Relaxed crystal structures

Zr2O3 (P-3m1), relaxed in r2SCAN:
{"group": "P-3m1", "cell": {"a": 3.775, "c": 4.563}, "sites": [["Zr", "2d", "1/3", "2/3", 0.2126], ["O", "2d", "1/3", "2/3", 0.6989], ["O", "1a", 0, 0, 0]]}

Zr4O (R-3m), relaxed in r2SCAN:
{"group": "R-3m", "cell": {"a": 3.285, "c": 97.274}, "sites": [["Zr", "6c", 0, 0, 0.3471], ["Zr", "6c", 0, 0, 0.2935], ["Zr", "6c", 0, 0, 0.3999], ["Zr", "6c", 0, 0, 0.2406], ["Zr", "6c", 0, 0, 0.4522], ["Zr", "6c", 0, 0, 0.1866], ["O", "3a", 0, 0, 0], ["O", "6c", 0, 0, 0.1555]]}

Zr3O (P321), relaxed in r2SCAN:
{"group": "P321", "cell": {"a": 5.615, "c": 23.776}, "sites": [["Zr", "6g", 0.3324, -0.001, 0.0635], ["Zr", "6g", 0.6658, 0.0039, 0.1693], ["Zr", "6g", 0.3342, 0.0084, 0.2804], ["Zr", "6g", 0.667, -0.0078, 0.3903], ["Zr", "3f", 0.3418, 0, 0.5], ["O", "1a", 0, 0, 0], ["O", "2d", "1/3", "2/3", 0.0003], ["O", "2d", "1/3", "2/3", 0.7751], ["O", "2c", 0, 0, 0.3351], ["O", "2d", "1/3", "2/3", 0.445]]}

Zr3O (P321), relaxed in PBEsol:
{"group": "P321", "cell": {"a": 5.549, "c": 23.579}, "sites": [["Zr", "6g", 0.3325, -0.0006, 0.0631], ["Zr", "6g", 0.6657, 0.0024, 0.1698], ["Zr", "6g", 0.3344, 0.008, 0.2803], ["Zr", "6g", 0.667, -0.0069, 0.3902], ["Zr", "3f", 0.3408, 0, 0.5], ["O", "1a", 0, 0, 0], ["O", "2d", "1/3", "2/3", 0.0004], ["O", "2d", "1/3", "2/3", 0.7752], ["O", "2c", 0, 0, 0.3349], ["O", "2d", "1/3", "2/3", 0.445]]}

Zr11O6 (P31m), relaxed in r2SCAN:
{"group": "P31m", "cell": {"a": 5.64, "c": 29.48}, "sites": [["Zr", "3c", 0.337, 0, 0], ["Zr", "3c", 0.6662, 0, 0.0922], ["Zr", "3c", 0.3329, 0, 0.179], ["Zr", "3c", 0.6668, 0, 0.2685], ["Zr", "3c", 0.3331, 0, 0.3557], ["Zr", "3c", 0.6668, 0, 0.445], ["Zr", "3c", 0.3331, 0, 0.5322], ["Zr", "3c", 0.667, 0, 0.6215], ["Zr", "3c", 0.3334, 0, 0.7087], ["Zr", "3c", 0.6667, 0, 0.7989], ["Zr", "1a", 0, 0, 0.8999], ["Zr", "2b", "1/3", "2/3", 0.884], ["O", "3c", 0.3677, 0, 0.9255], ["O", "1a", 0, 0, 0.9711], ["O", "2b", "1/3", "2/3", 0.0487], ["O", "2b", "1/3", "2/3", 0.2237], ["O", "2b", "1/3", "2/3", 0.4003], ["O", "2b", "1/3", "2/3", 0.5768], ["O", "2b", "1/3", "2/3", 0.7517], ["O", "1a", 0, 0, 0.1358], ["O", "1a", 0, 0, 0.3121], ["O", "1a", 0, 0, 0.4886], ["O", "1a", 0, 0, 0.6652]]}

Zr27O11 (P321), relaxed in r2SCAN:
{"group": "P321", "cell": {"a": 5.608, "c": 23.856}, "sites": [["Zr", "6g", 0.332, -0.0043, 0.0636], ["Zr", "6g", 0.6591, 0.0007, 0.1715], ["Zr", "6g", 0.3327, 0.0079, 0.2804], ["Zr", "6g", 0.6671, -0.0076, 0.3907], ["Zr", "3f", 0.3411, 0, 0.5], ["O", "1a", 0, 0, 0], ["O", "2d", "1/3", "2/3", -0.0005], ["O", "2d", "1/3", "2/3", 0.1171], ["O", "2d", "1/3", "2/3", 0.7744], ["O", "2c", 0, 0, 0.3356], ["O", "2d", "1/3", "2/3", 0.4453]]}

Zr27O11 (P321), relaxed in r2SCAN:
{"group": "P321", "cell": {"a": 5.587, "c": 23.934}, "sites": [["Zr", "6g", 0.3335, 0.0099, 0.0638], ["Zr", "6g", 0.6567, -0.0017, 0.171], ["Zr", "6g", 0.3337, 0.0078, 0.2809], ["Zr", "6g", 0.6667, -0.0078, 0.3904], ["Zr", "3f", 0.3412, 0, 0.5], ["O", "3e", 0.6655, 0, 0], ["O", "2d", "1/3", "2/3", 0.1148], ["O", "2d", "1/3", "2/3", 0.7744], ["O", "2c", 0, 0, 0.3356], ["O", "2d", "1/3", "2/3", 0.4451]]}

Zr3O (P321), relaxed in r2SCAN:
{"group": "P321", "cell": {"a": 5.622, "c": 28.972}, "sites": [["Zr", "6g", 0.3333, 0.0009, 0.0521], ["Zr", "6g", 0.6624, -0.0048, 0.1388], ["Zr", "6g", 0.3411, -0.0009, 0.2299], ["Zr", "6g", 0.6746, 0.0083, 0.32], ["Zr", "6g", 0.3251, -0.0084, 0.4098], ["Zr", "3f", 0.6584, 0, 0.5], ["O", "1a", 0, 0, 0], ["O", "2d", "1/3", "2/3", 0], ["O", "2d", "1/3", "2/3", 0.1844], ["O", "2d", "1/3", "2/3", 0.7252], ["O", "2c", 0, 0, 0.3649], ["O", "2d", "1/3", "2/3", 0.4549]]}

Zr15O8 (P31m), relaxed in r2SCAN:
{"group": "P31m", "cell": {"a": 5.652, "c": 40.035}, "sites": [["Zr", "3c", 0.3368, 0, 0], ["Zr", "3c", 0.6665, 0, 0.064], ["Zr", "3c", 0.333, 0, 0.1298], ["Zr", "3c", 0.6671, 0, 0.194], ["Zr", "3c", 0.333, 0, 0.2596], ["Zr", "3c", 0.6669, 0, 0.3238], ["Zr", "3c", 0.3331, 0, 0.3895], ["Zr", "3c", 0.6668, 0, 0.4536], ["Zr", "3c", 0.3332, 0, 0.5193], ["Zr", "3c", 0.6668, 0, 0.5834], ["Zr", "3c", 0.3331, 0, 0.6491], ["Zr", "3c", 0.6669, 0, 0.7133], ["Zr", "3c", 0.3301, 0, 0.7787], ["Zr", "3c", 0.6638, 0, 0.8433], ["Zr", "1a", 0, 0, 0.9035], ["Zr", "2b", "1/3", "2/3", 0.9196], ["O", "3c", 0.3004, 0, 0.9349], ["O", "2b", "1/3", "2/3", 0.9755], ["O", "1a", 0, 0, 0.0331], ["O", "1a", 0, 0, 0.162], ["O", "1a", 0, 0, 0.2917], ["O", "1a", 0, 0, 0.4215], ["O", "1a", 0, 0, 0.5513], ["O", "1a", 0, 0, 0.6811], ["O", "1a", 0, 0, 0.8094], ["O", "2b", "1/3", "2/3", 0.097], ["O", "2b", "1/3", "2/3", 0.2268], ["O", "2b", "1/3", "2/3", 0.3566], ["O", "2b", "1/3", "2/3", 0.4864], ["O", "2b", "1/3", "2/3", 0.6162], ["O", "2b", "1/3", "2/3", 0.7461]]}
